Relaxed structures from a DFT study of these cases:
- a C vacancy near the interface of SiO2 on the polar faces of 4H-SiC
- a C vacancy with 4 N in place of 4 Si beside it near the interface of SiO2 on the polar faces of 4H-SiC

They can include metastable forms and reference structures, such as a clean host or a free molecule. Learned potentials proposed many of the starting structures, and made any amorphous part.

A periodic cell (C90H8N4O63Si116, charge -3, net moment 1 μB), relaxed in r2SCAN:
281
Lattice="11.0972 0 0 -0.4268 11.089 0 -0.8096 0.6209 25.9901" pbc="T T T"
C 4.048 4.661 0.5
C 4.93 1.658 0.647
C 3.158 7.658 0.626
C 7.95 1.069 0.75
C 0.959 5.327 0.732
C 6.145 6.892 0.7
C 8.265 9.061 0.703
C 10.842 0.145 0.769
C 1.873 2.41 0.76
C 10 3.08 0.784
C 7.022 3.919 0.777
C 9.173 6.098 0.814
C 0.175 8.323 0.805
C 5.296 9.848 0.787
C 2.31 10.595 0.763
Si 3.615 2.923 1.241
Si 2.741 5.884 1.179
Si 5.726 5.158 1.303
Si 4.867 8.119 1.345
Si 7.024 10.352 1.295
Si 1.451 0.695 1.402
Si 6.588 2.206 1.368
Si 0.591 3.604 1.398
Si 8.725 4.348 1.401
Si -0.235 6.617 1.442
Si 7.843 7.353 1.361
Si 1.887 8.854 1.358
Si 9.976 9.533 1.394
Si 4.027 11.075 1.382
Si 9.623 1.396 1.513
C 2.739 5.882 3.116
C 6.584 2.186 3.243
C 3.607 2.932 3.155
C 5.717 5.145 3.191
C 7.868 7.353 3.233
C 4.871 8.11 3.218
C 1.903 8.847 3.236
C 7.03 10.345 3.202
C 1.464 0.705 3.275
C 9.595 1.42 3.339
C 0.6 3.636 3.263
C 8.725 4.387 3.262
C -0.23 6.609 3.286
C 9.996 9.558 3.266
C 4.029 11.074 3.252
Si 2.322 4.164 3.821
Si 4.439 6.378 3.834
Si 6.168 0.463 3.889
Si 3.182 1.218 3.891
Si 8.291 2.662 3.917
Si 5.291 3.421 3.857
Si 10.433 4.88 3.904
Si 7.429 5.627 3.866
Si 1.488 7.117 3.865
Si 9.574 7.842 3.906
Si 6.585 8.605 3.861
Si 3.605 9.347 3.895
Si 0.618 10.064 3.909
Si 8.723 10.786 3.928
Si 0.199 1.923 3.96
C 5.283 3.415 5.739
C 2.317 4.173 5.699
C 7.433 5.627 5.74
C 4.444 6.383 5.719
C 1.487 7.134 5.745
C 6.588 8.6 5.746
C 6.182 0.451 5.765
C 3.193 1.221 5.791
C 0.189 1.92 5.831
C 8.289 2.66 5.782
C 10.427 4.893 5.764
C 9.578 7.85 5.775
C 3.619 9.354 5.779
C 0.631 10.073 5.793
C 8.729 10.787 5.794
Si 6.567 2.177 6.402
Si 3.579 2.957 6.405
Si 0.621 3.67 6.394
Si 8.716 4.386 6.391
Si 5.717 5.142 6.364
Si 2.743 5.888 6.379
Si -0.221 6.624 6.385
Si 7.859 7.356 6.386
Si 4.886 8.1 6.406
Si 1.927 8.856 6.434
Si 10.021 9.573 6.434
Si 7.031 10.31 6.443
Si 1.499 0.705 6.463
Si 9.553 1.415 6.475
Si 4.066 11.079 6.454
N 3.446 3.078 8.14
C 0.617 3.667 8.244
C 8.705 4.354 8.245
C 5.696 5.111 8.219
C 2.737 5.886 8.242
C -0.21 6.638 8.241
C 7.862 7.338 8.246
C 9.536 1.386 8.338
C 6.482 2.124 8.252
C 4.897 8.07 8.28
C 1.977 8.889 8.317
C 10.057 9.578 8.303
C 7.067 10.259 8.308
C 1.56 0.722 8.353
C 4.221 11.123 8.352
Si 6.943 3.851 8.85
Si 3.991 4.602 8.845
Si 9.162 6.127 8.833
Si 1.958 2.497 8.898
Si 10.019 3.1 8.865
Si 1.039 5.383 8.896
Si 6.148 6.821 8.92
Si 3.2 7.581 8.941
Si 0.25 8.361 8.931
Si 8.341 9.054 8.918
Si -0.207 0.24 8.957
C 5.603 1.078 8.975
Si 5.395 9.776 8.974
Si 2.492 10.621 9.031
Si 7.6 0.901 9.124
N 7.065 4.065 10.549
C 10.04 3.118 10.71
C 4.001 4.483 10.694
C 9.184 6.139 10.671
N 5.55 9.578 10.714
C 2.045 2.618 10.77
C 1.029 5.384 10.78
C 6.121 6.78 10.804
C 3.198 7.528 10.812
C 0.251 8.342 10.808
C 8.361 9.04 10.797
C -0.568 11.344 10.84
C 2.478 10.61 10.975
C 7.833 0.948 11.092
Si 8.713 4.369 11.061
Si 5.756 4.964 11.332
N 3.066 3.526 11.448
Si 0.632 3.668 11.431
Si 2.77 5.677 11.444
Si -0.234 6.6 11.38
Si 7.864 7.273 11.379
Si 10.075 9.579 11.404
Si 7.026 10.191 11.444
Si 1.63 0.84 11.464
Si 9.625 1.462 11.504
Si 4.854 8.106 11.467
Si 2.004 8.777 11.484
C 3.506 10.271 11.967
C 6.742 1.377 12.062
C 8.747 4.324 12.782
C 5.829 4.949 13.217
C 1.502 0.679 13.317
C 6.75 2.132 13.28
C -0.272 6.514 13.279
C 7.904 7.22 13.28
C 10.004 9.545 13.263
C 7.003 10.152 13.312
C 3.863 10.872 13.276
C 0.593 3.599 13.385
C 2.802 5.789 13.353
C 4.93 7.981 13.4
C 1.836 8.721 13.354
C 9.617 1.435 13.478
Si 5.635 11.405 13.665
Si 10.23 4.778 13.797
Si 7.638 5.385 13.765
Si 9.601 7.783 13.824
Si 8.425 2.89 13.874
Si 4.565 6.198 13.858
Si 1.433 6.989 13.904
Si 0.6 10.013 13.893
Si 8.7 10.748 13.918
Si 0.261 1.864 14.016
Si 5.341 3.287 14.003
Si 6.655 8.439 13.972
Si 3.539 9.105 14.023
Si 3.182 1.136 14.073
C 3.624 2.851 14.071
Si 2.313 4.1 14.057
C 8.786 4.417 15.106
O 5.965 0.416 15.363
H 1.275 7.051 15.355
O 4.812 6.068 15.501
O 9.546 7.915 15.464
O 5.877 3.616 15.591
O 1.81 4.538 15.649
O 6.989 8.478 15.62
O 0.517 10.13 15.554
O 8.678 10.485 15.559
O 2.991 0.621 15.659
O 0.503 1.636 15.696
O 3.343 8.822 15.665
Si 8.486 8.964 16.105
Si 1.506 0.416 16.232
H 8.78 4.458 16.192
Si 5.243 4.822 16.449
Si 6.162 0.688 16.927
Si 2.407 5.04 17.042
H 10.432 1.722 17.068
Si 3.085 8.15 17.109
O 7.44 1.655 17.199
O 2.489 6.652 17.166
O 3.887 4.392 17.251
O 4.883 1.431 17.634
O 6.216 5.314 17.658
O 8.794 8.926 17.681
O 5.994 10.349 17.696
O 4.53 8.091 17.826
O 10.002 1.525 17.917
O 1.164 11.422 17.854
O 2.089 9.021 18.067
Si 8.55 2.079 18.285
O 1.557 4.519 18.337
O 8.612 3.707 18.457
O 8.926 6.416 18.645
Si 5.586 9.04 18.557
Si 8.404 7.937 18.886
Si 1.485 10.245 18.927
Si 4.578 2.165 19.041
O 6.8 8.063 18.997
Si 5.847 5.008 19.223
O 3.02 2.533 19.281
O 5.5 3.436 19.347
Si 8.651 5.009 19.415
Si 1.913 3.639 19.641
O 8.128 1.389 19.703
O 0.087 9.932 19.676
H 4.777 5.849 19.755
O 4.934 9.549 19.943
O 7.198 5.202 20.112
O 2.534 10.601 20.143
O 5.007 1.117 20.193
O 0.555 2.93 20.184
O 9.072 8.485 20.249
O 9.776 4.78 20.555
Si 4.092 10.735 20.608
Si 10.076 9.622 20.796
O 2.433 4.588 20.894
Si 8.641 1.113 21.202
Si -0.527 3.541 21.233
O 9.198 10.908 21.25
O 9.523 2.4 21.668
O 1.047 6.666 21.754
O -0.26 8.999 22.089
O 7.332 0.921 22.164
Si 1.628 5.2 22.165
O 4.515 10.671 22.179
O 0.363 4.189 22.454
Si 0.197 7.615 22.758
Si 5.607 11.525 23.032
O 9.965 6.779 23.199
O 2.495 5.453 23.513
O 5.198 1.571 23.799
O 1.158 7.911 24.034
O 8.805 4.479 24.103
O 4.156 3.723 24.24
O 9.741 2.062 24.316
O 5.042 6.035 24.296
O 3.928 8.236 24.27
O 6.665 8.274 24.287
O 2.349 10.143 24.329
O 8.698 10.411 24.339
O 6.152 10.672 24.28
O -0.012 11.289 24.337
O 2.622 1.617 24.37
Si 9.575 5.887 24.483
Si 3.664 5.187 24.615
Si 4.086 2.222 24.756
Si 5.303 7.548 24.83
Si 2.429 8.592 24.775
Si 7.304 9.704 24.845
Si 1.487 11.359 24.918
Si 9.62 11.663 24.901
Si 8.776 3.146 25.059
O 7.423 2.167 25.332
O -0.107 5.683 25.289
O 8.538 6.789 25.35
H 0.975 3.037 25.656
H 6.243 4.522 25.673
H -0.654 8.903 25.699
H 4.457 10.487 25.685

A periodic cell (C90H8N4O63Si116, charge -3, net moment 1 μB), relaxed in r2SCAN:
281
Lattice="11.0972 0 0 -0.4268 11.089 0 -0.8096 0.6209 25.9901" pbc="T T T"
C 4.038 4.669 0.498
C 4.92 1.664 0.641
C 3.147 7.667 0.626
C 7.937 1.078 0.747
C 0.948 5.336 0.73
C 6.133 6.901 0.702
C 8.254 9.069 0.705
C 10.829 0.152 0.767
C 1.861 2.418 0.755
C 9.986 3.088 0.783
C 7.009 3.929 0.777
C 9.161 6.106 0.813
C 0.162 8.332 0.805
C 5.283 9.855 0.786
C 2.298 10.604 0.759
Si 3.604 2.931 1.234
Si 2.73 5.892 1.177
Si 5.714 5.167 1.305
Si 4.854 8.127 1.346
Si 7.011 10.359 1.293
Si 1.438 0.702 1.397
Si 6.575 2.215 1.365
Si 0.579 3.612 1.393
Si 8.712 4.357 1.399
Si -0.248 6.625 1.441
Si 7.83 7.361 1.363
Si 1.875 8.862 1.356
Si 9.962 9.542 1.395
Si 4.015 11.082 1.378
Si 9.609 1.404 1.511
C 3.593 2.941 3.147
C 2.726 5.892 3.114
C 6.57 2.195 3.24
C 5.702 5.154 3.193
C 7.852 7.362 3.236
C 4.856 8.119 3.22
C 1.887 8.855 3.235
C 7.014 10.352 3.2
C 4.015 11.083 3.248
C 1.447 0.712 3.269
C 9.578 1.426 3.337
C 0.586 3.644 3.258
C 8.71 4.395 3.26
C -0.245 6.617 3.285
C 9.979 9.566 3.268
Si 2.309 4.173 3.815
Si 4.424 6.389 3.838
Si 6.154 0.472 3.884
Si 3.164 1.228 3.878
Si 8.277 2.671 3.915
Si 5.277 3.429 3.854
Si 10.418 4.887 3.9
Si 7.415 5.635 3.867
Si 1.474 7.125 3.863
Si 9.558 7.849 3.906
Si 6.568 8.614 3.865
Si 3.589 9.355 3.894
Si 0.601 10.071 3.908
Si 8.702 10.793 3.933
Si 0.182 1.931 3.954
C 5.269 3.424 5.737
C 2.303 4.184 5.692
C 7.419 5.634 5.741
C 4.429 6.396 5.726
C 1.471 7.141 5.743
C 6.167 0.462 5.757
C 3.17 1.236 5.771
C 0.169 1.927 5.823
C 8.274 2.668 5.781
C 10.412 4.899 5.76
C 9.56 7.855 5.774
C 6.568 8.608 5.754
C 3.599 9.366 5.779
C 0.609 10.078 5.792
C 8.701 10.792 5.803
Si 1.48 0.713 6.449
Si 6.554 2.185 6.402
Si 3.563 2.965 6.393
Si 0.608 3.676 6.387
Si 8.703 4.393 6.39
Si 5.702 5.15 6.363
Si 2.728 5.897 6.38
Si -0.237 6.628 6.381
Si 7.841 7.364 6.388
Si 4.866 8.118 6.423
Si 1.908 8.862 6.434
Si 9.995 9.578 6.436
Si 4.045 11.101 6.428
Si 9.535 1.421 6.474
Si 6.998 10.316 6.46
N 3.435 3.085 8.126
C 0.608 3.669 8.235
C 8.696 4.359 8.245
C 5.685 5.12 8.219
C 2.725 5.89 8.245
C -0.227 6.637 8.236
C 7.844 7.346 8.249
C 1.535 0.729 8.332
C 9.52 1.389 8.338
C 6.478 2.128 8.256
C 4.877 8.102 8.307
C 1.953 8.89 8.317
C 10.02 9.579 8.306
C 7.014 10.267 8.339
C 4.174 11.179 8.3
Si 6.936 3.858 8.848
Si 3.981 4.602 8.84
Si 9.146 6.132 8.834
Si -0.218 0.238 8.948
Si 1.951 2.494 8.884
Si 10.015 3.103 8.862
Si 1.027 5.383 8.891
Si 6.129 6.835 8.91
Si 0.22 8.362 8.917
Si 8.293 9.066 8.932
C 5.566 1.106 8.967
Si 3.184 7.584 8.956
Si 5.295 9.867 9.023
Si 2.48 10.641 9.003
Si 7.606 0.908 9.122
N 7.071 4.061 10.55
C 10.059 3.121 10.706
C 4.007 4.469 10.687
C 9.167 6.142 10.674
C 2.066 2.58 10.756
C 1.02 5.368 10.771
C 6.125 6.771 10.794
C 3.166 7.493 10.844
C 0.197 8.328 10.79
C 8.252 9.068 10.814
C -0.543 11.323 10.828
C 2.562 10.491 10.934
C 5.124 9.805 10.974
C 7.878 0.994 11.084
Si 8.721 4.364 11.065
Si 5.759 4.939 11.335
Si 1.699 0.761 11.438
N 3.045 3.536 11.43
Si 0.658 3.645 11.421
Si 2.759 5.647 11.443
Si -0.246 6.582 11.373
Si 7.854 7.283 11.39
Si 1.93 8.764 11.436
Si 10.024 9.58 11.399
Si 9.671 1.467 11.501
Si 4.856 7.991 11.489
Si 6.91 10.287 11.523
N 3.947 10.6 11.629
C 6.817 1.385 12.054
C 8.771 4.309 12.786
C 5.852 4.934 13.22
C 4.01 10.832 13.173
C 1.548 0.645 13.282
C 6.799 2.097 13.304
C -0.248 6.508 13.273
C 7.917 7.212 13.286
C 1.887 8.725 13.306
C 10.028 9.529 13.258
C 0.626 3.581 13.374
C 2.824 5.76 13.352
C 4.94 7.945 13.422
C 7.054 10.166 13.38
C 9.667 1.422 13.479
Si 5.707 11.412 13.745
Si 10.262 4.764 13.793
Si 7.664 5.372 13.77
Si 9.622 7.771 13.825
Si 8.466 2.872 13.885
Si 4.582 6.169 13.876
Si 1.471 6.984 13.882
Si 0.637 9.995 13.862
Si 8.748 10.74 13.941
Si 3.256 1.07 13.979
Si 0.319 1.842 13.996
C 3.664 2.803 14.022
Si 5.378 3.26 13.99
Si 2.349 4.063 14.044
Si 6.675 8.439 13.985
Si 3.572 9.117 14.01
C 8.824 4.408 15.11
H 1.307 7.064 15.332
O 5.961 0.384 15.42
O 4.833 6.03 15.515
O 9.57 7.899 15.465
O 0.562 10.105 15.524
O 3.072 0.545 15.572
O 5.896 3.583 15.587
O 1.858 4.5 15.641
O 7.017 8.474 15.634
O 3.356 8.816 15.648
O 8.739 10.477 15.583
O 0.589 1.613 15.67
Si 8.519 8.954 16.113
H 8.827 4.453 16.196
Si 1.164 11.473 16.183
Si 5.268 4.781 16.457
Si 6.18 0.68 16.973
Si 2.439 5.014 17.036
H 10.471 1.69 17.063
O 2.53 6.627 17.144
Si 3.11 8.133 17.092
O 7.459 1.653 17.212
O 3.914 4.356 17.262
O 4.894 1.427 17.66
O 6.244 5.269 17.665
O 8.819 8.908 17.689
O 4.558 8.092 17.808
O 6.025 10.351 17.75
O 1.249 11.399 17.808
O 10.031 1.505 17.909
O 2.104 8.983 18.061
Si 8.584 2.068 18.286
O 1.581 4.505 18.332
O 8.653 3.694 18.464
Si 5.606 9.023 18.574
O 8.947 6.402 18.651
Si 8.426 7.922 18.892
Si 1.513 10.227 18.904
O 6.821 8.044 19.007
Si 4.586 2.153 19.071
Si 5.866 4.988 19.232
O 3.028 2.519 19.307
O 5.506 3.422 19.387
Si 8.673 4.997 19.423
Si 1.923 3.633 19.646
O 0.101 9.949 19.646
O 8.155 1.38 19.703
H 4.802 5.847 19.747
O 4.941 9.511 19.962
O 7.218 5.184 20.117
O 2.55 10.576 20.132
O 5.02 1.091 20.208
O 0.561 2.927 20.185
O 9.101 8.477 20.248
O 9.79 4.776 20.571
Si 4.103 10.707 20.616
Si -0.996 9.625 20.779
O 2.437 4.588 20.895
Si 8.655 1.103 21.205
Si -0.516 3.533 21.243
O 9.216 10.902 21.247
O 9.533 2.391 21.675
O 1.042 6.657 21.753
O -0.227 9.004 22.07
O 7.339 0.908 22.16
Si 1.631 5.196 22.167
O 4.522 10.65 22.188
O 0.374 4.177 22.463
Si 0.2 7.617 22.752
Si 5.607 11.525 23.03
O 9.958 6.795 23.197
O 2.496 5.458 23.513
O 5.189 1.576 23.78
O 1.155 7.91 24.033
O 8.797 4.491 24.101
O 4.158 3.73 24.24
O 9.724 2.07 24.317
O 5.038 6.044 24.297
O 3.92 8.244 24.271
O 6.655 8.286 24.286
O 2.334 10.149 24.326
O 8.692 10.415 24.339
O 6.148 10.689 24.291
O -0.022 11.304 24.333
O 2.617 1.623 24.364
Si 9.565 5.901 24.479
Si 3.663 5.193 24.616
Si 4.083 2.226 24.748
Si 5.294 7.558 24.832
Si 2.42 8.599 24.774
Si 7.297 9.712 24.848
Si 1.477 11.368 24.913
Si 9.608 11.671 24.9
Si 8.762 3.157 25.058
O 7.406 2.181 25.329
O -0.118 5.694 25.287
O 8.527 6.8 25.348
H 0.961 3.045 25.651
H 6.229 4.533 25.673
H -0.669 8.913 25.7
H 4.445 10.492 25.684

A periodic cell (C90H8N4O63Si116, charge -3, net moment 1 μB), relaxed in r2SCAN:
281
Lattice="11.0972 0 0 -0.4268 11.089 0 -0.8096 0.6209 25.9901" pbc="T T T"
C 4.051 4.68 0.488
C 4.929 1.672 0.628
C 3.16 7.678 0.616
C 7.948 1.083 0.733
C 1.87 2.426 0.739
C 0.958 5.345 0.719
C 6.147 6.913 0.69
C 8.267 9.075 0.702
C 2.308 10.611 0.749
C 10.838 0.158 0.759
C 9.995 3.094 0.771
C 7.021 3.937 0.763
C 9.171 6.113 0.81
C 0.173 8.339 0.8
C 5.295 9.863 0.779
Si 3.613 2.94 1.219
Si 2.742 5.905 1.164
Si 6.589 2.22 1.347
Si 5.728 5.18 1.29
Si 4.867 8.136 1.341
Si 1.887 8.87 1.35
Si 7.023 10.366 1.288
Si 1.447 0.71 1.383
Si 0.587 3.62 1.377
Si 8.723 4.363 1.393
Si -0.236 6.634 1.437
Si 7.843 7.37 1.361
Si 9.973 9.549 1.392
Si 4.027 11.089 1.366
Si 9.618 1.41 1.501
C 3.607 2.953 3.126
C 2.738 5.907 3.097
C 6.589 2.198 3.219
C 0.594 3.652 3.238
C 5.72 5.171 3.173
C 7.866 7.373 3.233
C 4.868 8.128 3.215
C 1.9 8.864 3.228
C 7.026 10.359 3.197
C 4.028 11.089 3.235
C 1.456 0.719 3.253
C 9.588 1.431 3.328
C 8.723 4.402 3.253
C -0.232 6.626 3.281
C 9.99 9.574 3.265
Si 5.305 3.443 3.814
Si 2.315 4.191 3.784
Si 4.436 6.397 3.829
Si 6.165 0.481 3.876
Si 3.176 1.234 3.854
Si 0.192 1.94 3.938
Si 8.291 2.678 3.908
Si 10.431 4.896 3.892
Si 7.432 5.645 3.859
Si 1.487 7.134 3.862
Si 9.573 7.856 3.908
Si 6.58 8.621 3.864
Si 3.6 9.365 3.891
Si 0.612 10.077 3.898
Si 8.714 10.801 3.931
C 2.307 4.206 5.647
C 3.183 1.25 5.738
C 5.315 3.445 5.678
C 7.443 5.647 5.732
C 4.442 6.405 5.72
C 1.485 7.151 5.747
C 6.176 0.472 5.753
C 0.179 1.935 5.805
C 8.292 2.674 5.777
C 10.427 4.908 5.754
C 9.58 7.861 5.78
C 6.58 8.615 5.754
C 3.608 9.378 5.779
C 0.619 10.081 5.779
C 8.712 10.798 5.806
Si 3.611 3.004 6.282
Si 5.727 5.162 6.347
Si 1.488 0.715 6.415
Si 6.567 2.199 6.388
Si 0.62 3.684 6.362
Si 8.72 4.4 6.39
Si 2.74 5.902 6.38
Si -0.218 6.63 6.393
Si 7.86 7.372 6.39
Si 4.875 8.126 6.422
Si 1.917 8.873 6.441
Si 10.009 9.583 6.439
Si 4.048 11.119 6.425
Si 9.55 1.429 6.475
Si 7.005 10.323 6.459
N 3.533 3.157 7.967
C 6.486 2.143 8.244
C 0.638 3.658 8.221
C 8.724 4.36 8.25
C 5.721 5.139 8.192
C 1.541 0.744 8.291
C 9.532 1.392 8.349
C 2.734 5.896 8.252
C -0.204 6.623 8.26
C 7.865 7.355 8.252
C 4.88 8.11 8.308
C 1.957 8.91 8.333
C 10.033 9.582 8.314
C 7.015 10.269 8.342
C 4.171 11.198 8.306
Si 2.09 2.523 8.664
Si 6.945 3.876 8.837
Si 9.16 6.132 8.843
Si 10.044 3.099 8.871
Si 4.024 4.628 8.865
Si 1.059 5.35 8.918
Si 6.147 6.849 8.909
Si 0.228 8.357 8.931
Si 8.301 9.074 8.938
Si -0.205 0.242 8.952
C 5.578 1.119 8.954
Si 3.186 7.591 8.952
Si 5.284 9.876 9.021
Si 2.466 10.688 9.022
Si 7.596 0.91 9.112
N 2.562 2.535 10.234
N 7.051 4.098 10.541
C 10.03 3.112 10.734
C 4.113 4.693 10.656
C 9.172 6.137 10.69
C 1.05 5.306 10.83
C 6.172 6.847 10.794
C 0.181 8.303 10.814
C 8.239 9.079 10.829
C 3.156 7.521 10.853
C -0.612 11.264 10.854
C 5.086 9.818 10.981
C 2.508 10.487 10.97
C 7.846 0.996 11.078
Si 8.685 4.371 11.079
C 1.77 2.321 11.207
Si 5.75 5.032 11.296
Si 2.818 5.716 11.415
Si -0.246 6.549 11.403
Si 7.863 7.307 11.398
Si 9.983 9.539 11.43
Si 9.628 1.446 11.522
Si 4.858 8.008 11.49
Si 1.9 8.752 11.464
Si 6.87 10.294 11.528
Si 1.542 0.549 11.617
Si 0.524 3.66 11.598
N 3.897 10.603 11.652
C 6.767 1.376 12.016
C 8.714 4.303 12.807
C 5.802 4.954 13.193
C 3.954 10.829 13.192
C 6.715 2.08 13.274
C 2.775 5.742 13.349
C -0.296 6.486 13.309
C 7.875 7.206 13.301
C 1.842 8.699 13.343
C 9.978 9.498 13.304
C 1.429 0.542 13.429
C 4.899 7.941 13.433
C 7 10.165 13.39
C 9.591 1.41 13.509
C 0.507 3.587 13.523
C 3.534 2.803 13.764
Si 7.585 5.37 13.77
Si 5.654 11.41 13.77
Si 8.37 2.864 13.893
Si 5.281 3.264 13.867
Si 10.158 4.767 13.877
Si 4.536 6.162 13.877
Si 1.429 6.957 13.903
Si 9.569 7.746 13.855
Si 3.164 1.051 13.965
Si 6.633 8.432 13.997
Si 3.532 9.105 14.029
Si 0.573 9.92 13.983
Si 8.691 10.722 13.96
Si 0.226 1.808 14.086
Si 2.264 4.072 14.082
C 8.686 4.411 15.139
O 5.927 0.385 15.442
H 1.285 7.024 15.357
O 5.701 3.506 15.508
O 4.791 6.008 15.516
O 9.526 7.877 15.497
O 3.033 0.645 15.598
O 6.976 8.468 15.647
O 0.573 10.043 15.648
O 8.697 10.465 15.603
O 1.885 4.475 15.69
O 3.33 8.831 15.673
O 0.509 1.568 15.753
Si 8.478 8.942 16.135
H 8.654 4.454 16.223
Si 1.145 11.462 16.235
Si 5.226 4.737 16.427
Si 6.161 0.678 16.994
H 10.451 1.622 17.106
Si 2.436 5.024 17.085
Si 3.103 8.138 17.117
O 7.429 1.67 17.226
O 2.512 6.635 17.168
O 3.906 4.364 17.313
O 6.268 5.171 17.602
O 4.872 1.407 17.691
O 8.788 8.912 17.708
O 4.563 8.083 17.804
O 6.024 10.347 17.765
O 9.995 1.447 17.948
O 1.273 11.406 17.857
O 2.12 8.985 18.107
Si 8.565 2.059 18.304
O 1.567 4.513 18.367
O 8.679 3.685 18.465
Si 5.599 9.016 18.585
O 8.948 6.404 18.654
Si 8.413 7.918 18.911
Si 1.512 10.223 18.945
O 6.807 8.031 19.026
Si 4.572 2.138 19.1
Si 5.869 4.957 19.181
O 3.016 2.517 19.331
O 5.502 3.402 19.401
Si 8.676 4.993 19.418
O 8.113 1.394 19.723
Si 1.914 3.632 19.675
H 4.807 5.845 19.651
O 0.086 9.938 19.651
O 4.916 9.502 19.963
O 7.208 5.176 20.079
O 4.999 1.08 20.241
O 0.55 2.928 20.207
O 2.531 10.563 20.19
O 9.086 8.475 20.266
O 9.778 4.783 20.582
Si 4.091 10.692 20.647
Si 10.088 9.627 20.788
O 2.435 4.587 20.917
Si 8.641 1.109 21.214
O 9.206 10.91 21.24
Si -0.528 3.541 21.259
O 9.519 2.398 21.681
O 1.04 6.667 21.756
O -0.233 9.016 22.078
O 7.337 0.905 22.175
Si 1.624 5.207 22.181
O 4.535 10.624 22.209
O 0.364 4.191 22.475
Si 0.199 7.628 22.756
Si 5.608 11.521 23.044
O 9.957 6.807 23.194
O 2.494 5.472 23.521
O 5.184 1.58 23.77
O 1.16 7.924 24.03
O 8.803 4.497 24.09
O 4.161 3.74 24.226
O 9.74 2.078 24.31
O 5.047 6.054 24.286
O 3.929 8.253 24.261
O 6.665 8.298 24.272
O 2.346 10.161 24.314
O 8.698 10.424 24.329
O 6.153 10.701 24.312
O -0.015 11.305 24.324
O 2.616 1.635 24.354
Si 9.567 5.908 24.474
Si 3.672 5.204 24.61
Si 4.083 2.237 24.738
Si 5.305 7.569 24.821
Si 2.431 8.611 24.766
Si 7.307 9.718 24.847
Si 1.484 11.376 24.904
Si 9.617 11.677 24.893
Si 8.771 3.162 25.047
O 7.418 2.182 25.314
O -0.113 5.706 25.276
O 8.528 6.804 25.345
H 0.969 3.051 25.635
H 6.246 4.544 25.66
H -0.659 8.922 25.695
H 4.459 10.496 25.678
